Relaxed structures: K2Li2ZrTe4

In K2Li2ZrTe4, one Zr atom in 4 was replaced by Sc, V or Nb. All runs used one cell of 36 atoms, in which the atoms and the lattice relaxed.

K2Li2ZrTe4 (C222), relaxed in PBEsol:
{"group": "C222", "cell": {"a": 6.485, "b": 14.182, "c": 6.476}, "sites": [["K", "4k", 0.25, 0.25, 0.2492], ["Li", "2a", 0, 0, 0], ["Li", "2c", 0, 0.5, 0.5], ["Te", "8l", 0.2435, 0.3901, 0.7567], ["Zr", "2b", 0, 0.5, 0]]}

Sc substituting for Zr in K2Li2ZrTe4 (C222), 1 in 4, spin-polarized, relaxed in r2SCAN:
36
Lattice="3.296 -7.1926 6.5596 3.296 7.1926 6.5596 -13.1643 0 -0.0098" pbc="T T T"
Li -6.623 -0.005 0.013
Te -11.483 -1.581 1.595
Te -4.874 -1.564 1.599
Te -1.701 1.543 1.589
Te -8.274 1.597 1.588
Li -9.871 0.012 3.221
Li -3.277 -0.017 3.292
K -4.96 -3.654 4.939
K 1.722 -3.626 4.853
Te -8.249 -1.52 4.932
K -8.196 3.62 4.87
K -1.714 3.658 4.897
Te -1.713 -1.586 5.001
Te -4.857 1.563 4.978
Te 1.691 1.557 4.96
Zr -9.868 0.001 6.523
Sc -6.577 -7.19 6.552
Li -6.577 0.019 6.552
Zr -3.287 0.001 6.581
Li 0.005 -0.011 6.557
Zr 0.005 7.184 6.557
Te 1.723 -1.586 8.114
Te -8.297 1.563 8.126
K -8.194 -3.654 8.166
Te -4.906 -1.52 8.172
Te -1.681 1.557 8.154
K -4.958 3.62 8.234
K 1.724 3.658 8.218
K -1.712 -3.626 8.261
Li 3.286 -0.017 9.823
Li -3.284 0.012 9.883
Te -1.672 -1.581 11.51
Te 4.884 -1.564 11.515
Te 1.711 1.543 11.525
Te -4.88 1.597 11.516
Li -6.531 -0.005 13.091

Sc substituting for Zr in K2Li2ZrTe4 (C222), 1 in 4, spin-polarized, relaxed in PBEsol:
36
Lattice="3.2524 -6.9899 6.4759 3.2524 6.9899 6.4759 -12.9875 0 -0.0111" pbc="T T T"
Li -6.529 -0.005 0.008
Te -11.349 -1.563 1.589
Te -4.829 -1.545 1.593
Te -1.659 1.529 1.581
Te -8.148 1.572 1.583
Li -9.748 0.013 3.186
Li -3.228 -0.017 3.248
K 1.69 -3.52 4.79
K -8.084 3.516 4.809
K -1.681 3.549 4.829
K -4.892 -3.548 4.87
Te -1.668 -1.569 4.921
Te -8.123 -1.503 4.852
Te -4.809 1.544 4.895
Te 1.653 1.548 4.887
Zr -9.735 0.001 6.442
Li -6.488 0.017 6.468
Zr -3.241 0.001 6.494
Li 0.006 -0.008 6.473
Sc -6.488 6.986 6.468
Zr 0.006 6.983 6.473
Te 1.679 -1.569 8.026
Te -8.167 1.544 8.04
K -8.085 -3.548 8.065
Te -4.853 -1.503 8.083
Te -1.641 1.548 8.059
K -4.893 3.516 8.126
K 1.692 3.549 8.118
K -1.679 -3.52 8.157
Li -3.229 0.013 9.749
Li 3.239 -0.017 9.698
Te -1.628 -1.563 11.346
Te 4.84 -1.545 11.353
Te 1.67 1.529 11.366
Te -4.829 1.572 11.353
Li -6.447 -0.005 12.927

V substituting for Zr in K2Li2ZrTe4 (C222), 1 in 4, spin-polarized, relaxed in r2SCAN:
36
Lattice="3.2775 -7.2257 6.5414 3.2775 7.2257 6.5414 -13.1105 0 0.0002" pbc="T T T"
Li -13.059 0 0.007
V -9.833 0 0
Zr -3.278 0 0
Te -11.3 -1.522 1.469
Te -8.36 1.521 1.465
Te -4.871 -1.559 1.583
Te -1.689 1.56 1.587
Li -9.822 -0.006 3.215
Li -3.288 0.006 3.278
K -4.905 -3.671 4.91
K 1.66 -3.624 4.916
Te 1.688 1.55 4.937
K -1.638 3.62 4.923
K -8.225 3.675 4.905
Te -8.246 -1.576 4.951
Te -1.699 -1.566 4.963
Te -4.854 1.592 4.975
Zr -9.831 0 6.528
Li -6.555 0.002 6.542
Li 0 -0.002 6.541
Zr -3.279 0 6.555
Te -4.865 -1.576 8.132
Te 1.699 -1.566 8.12
Te -1.688 1.55 8.146
Te -8.257 1.592 8.108
K -8.206 -3.671 8.173
K -1.66 -3.624 8.167
K 1.638 3.62 8.16
K -4.886 3.675 8.178
Li 3.288 0.006 9.805
Li -3.289 -0.006 9.868
Te 4.871 -1.559 11.5
Te 1.689 1.56 11.496
Te -1.811 -1.522 11.614
Te -4.751 1.521 11.618
Li -0.051 0 13.076

V substituting for Zr in K2Li2ZrTe4 (C222), 1 in 4, spin-polarized, relaxed in PBEsol:
36
Lattice="3.233 -7.0336 6.4527 3.233 7.0336 6.4527 -12.9269 0 -0.0026" pbc="T T T"
Li -12.877 -0.001 0.005
Te -11.154 -1.51 1.456
Te -8.231 1.503 1.454
Te -4.821 -1.541 1.576
Te -1.646 1.546 1.579
Li -9.682 -0.012 3.17
Li -3.244 0.011 3.232
K -4.83 -3.571 4.831
K 1.638 -3.525 4.843
K -8.107 3.564 4.82
Te -8.112 -1.566 4.871
Te -1.655 -1.545 4.876
Te 1.65 1.531 4.852
Te -4.805 1.58 4.896
K -1.622 3.534 4.852
Zr -9.692 0.001 6.438
Zr 0.001 -7.031 6.452
Li -6.462 -0.001 6.451
Zr -3.232 0.001 6.464
Li 0.001 0.001 6.452
V -6.462 7.031 6.451
Te -4.812 -1.566 8.031
Te 1.658 -1.545 8.028
Te -8.119 1.58 8.006
K -8.094 -3.571 8.07
K -1.635 -3.525 8.061
Te -1.647 1.531 8.052
K 1.625 3.534 8.052
K -4.817 3.564 8.081
Li -3.242 -0.012 9.731
Li 3.246 0.011 9.672
Te 4.824 -1.541 11.328
Te 1.649 1.546 11.325
Te -1.77 -1.51 11.445
Te -4.693 1.503 11.448
Li -0.047 -0.001 12.897

Nb substituting for Zr in K2Li2ZrTe4 (C222), 1 in 4, spin-polarized, relaxed in r2SCAN:
36
Lattice="3.2791 -7.2575 6.5468 3.2791 7.2575 6.5468 -13.1167 0 0.0001" pbc="T T T"
Li -13.072 0 0.003
Nb -9.838 0.001 0
Zr -3.279 0 0
Te -11.364 -1.579 1.528
Te -8.308 1.579 1.527
Te -4.87 -1.565 1.582
Te -1.69 1.564 1.583
Li -9.833 -0.003 3.225
Li -3.283 0.004 3.278
K -4.906 -3.64 4.908
K 1.649 -3.636 4.926
Te 1.69 1.557 4.947
K -8.225 3.647 4.905
K -1.635 3.63 4.928
Te -8.25 -1.57 4.955
Te -1.701 -1.572 4.969
Te -4.856 1.585 4.976
Zr -9.838 0 6.535
Li -6.558 0.004 6.547
Li 0 -0.004 6.547
Zr -3.279 0 6.559
Te -4.866 -1.57 8.139
Te 1.701 -1.572 8.125
Te -8.261 1.585 8.117
Te -1.69 1.557 8.147
K -8.211 -3.64 8.186
K -1.649 -3.636 8.168
K -4.892 3.647 8.188
K 1.635 3.63 8.165
Li 3.283 0.004 9.816
Li -3.284 -0.003 9.868
Te 4.87 -1.565 11.511
Te 1.69 1.564 11.51
Te -1.752 -1.579 11.566
Te -4.809 1.579 11.566
Li -0.045 0 13.091

Nb substituting for Zr in K2Li2ZrTe4 (C222), 1 in 4, spin-polarized, relaxed in PBEsol:
36
Lattice="3.2326 -7.0706 6.4563 3.2326 7.0706 6.4563 -12.9289 0 -0.0007" pbc="T T T"
Li -12.885 -0.001 0.004
Nb -9.697 -0.001 -0.001
Zr -3.232 0.001 0
Te -11.215 -1.565 1.519
Te -8.174 1.562 1.517
Te -4.821 -1.549 1.573
Te -1.646 1.551 1.575
Li -9.688 -0.008 3.18
Li -3.24 0.008 3.231
K -4.833 -3.542 4.831
K -8.106 3.545 4.828
K 1.623 -3.54 4.853
Te -8.116 -1.562 4.874
Te -1.657 -1.552 4.88
Te 1.65 1.54 4.86
Te -4.806 1.574 4.894
K -1.61 3.537 4.855
Zr -9.697 0 6.445
Li -6.464 0.001 6.456
Zr -3.232 0 6.466
Li 0 -0.002 6.456
Te -4.812 -1.562 8.037
Te 1.658 -1.552 8.033
Te -8.122 1.574 8.017
K -8.095 -3.542 8.08
K -1.623 -3.54 8.059
Te -1.65 1.54 8.053
K -4.822 3.545 8.084
K 1.611 3.537 8.057
Li -3.24 -0.008 9.731
Li 3.241 0.008 9.682
Te 4.822 -1.549 11.339
Te 1.647 1.551 11.337
Te -1.713 -1.565 11.393
Te -4.754 1.562 11.395
Li -0.044 -0.001 12.907
